Relaxed point defects in La2Pt3Si (Pmc21)

Each is one defect in a periodic cell, named by the atoms that it adds and removes. Nearby atoms may have rearranged, and its site needn't be the most stable one. Unless it was free, the lattice is the bulk crystal's, which may come from another functional.

One La vacancy (La15Pt24Si8), relaxed in r2SCAN:
47
Lattice="0 7.9495 -7.3566 -8.7592 0 7.3566 -17.5183 15.8991 14.7131" pbc="T T T"
La -2.257 7.384 -3.518
Si -4.425 9.173 -2.269
Pt -2.02 5.059 -1.42
Pt -6.74 13.009 -1.42
Pt -4.368 6.964 -1.189
Si -8.759 13.26 0.139
La -6.64 8.579 0.213
Si -8.759 6.61 1.384
Pt -6.538 5.559 1.535
Pt -11.18 10.673 2.238
Pt -8.759 8.835 2.552
La -8.759 12.017 3.389
La -6.502 7.384 3.838
La -13.199 12.122 3.753
La -10.883 15.264 3.784
La -8.759 4.19 3.899
Si -8.759 9.402 5.001
Si -13.094 17.123 5.088
Pt -6.548 2.362 5.228
Pt -11.035 10.333 5.244
Pt -10.933 13.1 5.736
Pt -15.345 21.049 5.736
Pt -8.759 7.105 5.824
Pt -13.151 14.914 6.168
La -13.105 11.655 7.401
La -10.814 8.397 7.55
La -15.464 16.347 7.55
Si -13.086 6.593 8.688
Si -13.192 14.543 8.688
Pt -10.892 5.382 8.761
Pt -15.386 13.332 8.761
Pt -19.736 18.712 9.416
Pt -15.098 10.673 9.595
Pt -13.042 8.793 9.759
Pt -17.519 17.196 10.023
La -15.395 15.264 11.141
La -21.838 20.072 11.11
Si -17.519 17.149 12.452
Pt -15.243 10.333 12.601
Pt -19.73 18.261 12.585
Pt -17.519 14.94 13.476
La -17.519 11.776 14.696
La -21.932 19.604 14.757
La -19.638 16.529 14.926
Pt -19.74 13.509 16.249
Pt -24.061 18.712 16.773
Pt -21.995 16.742 17.115
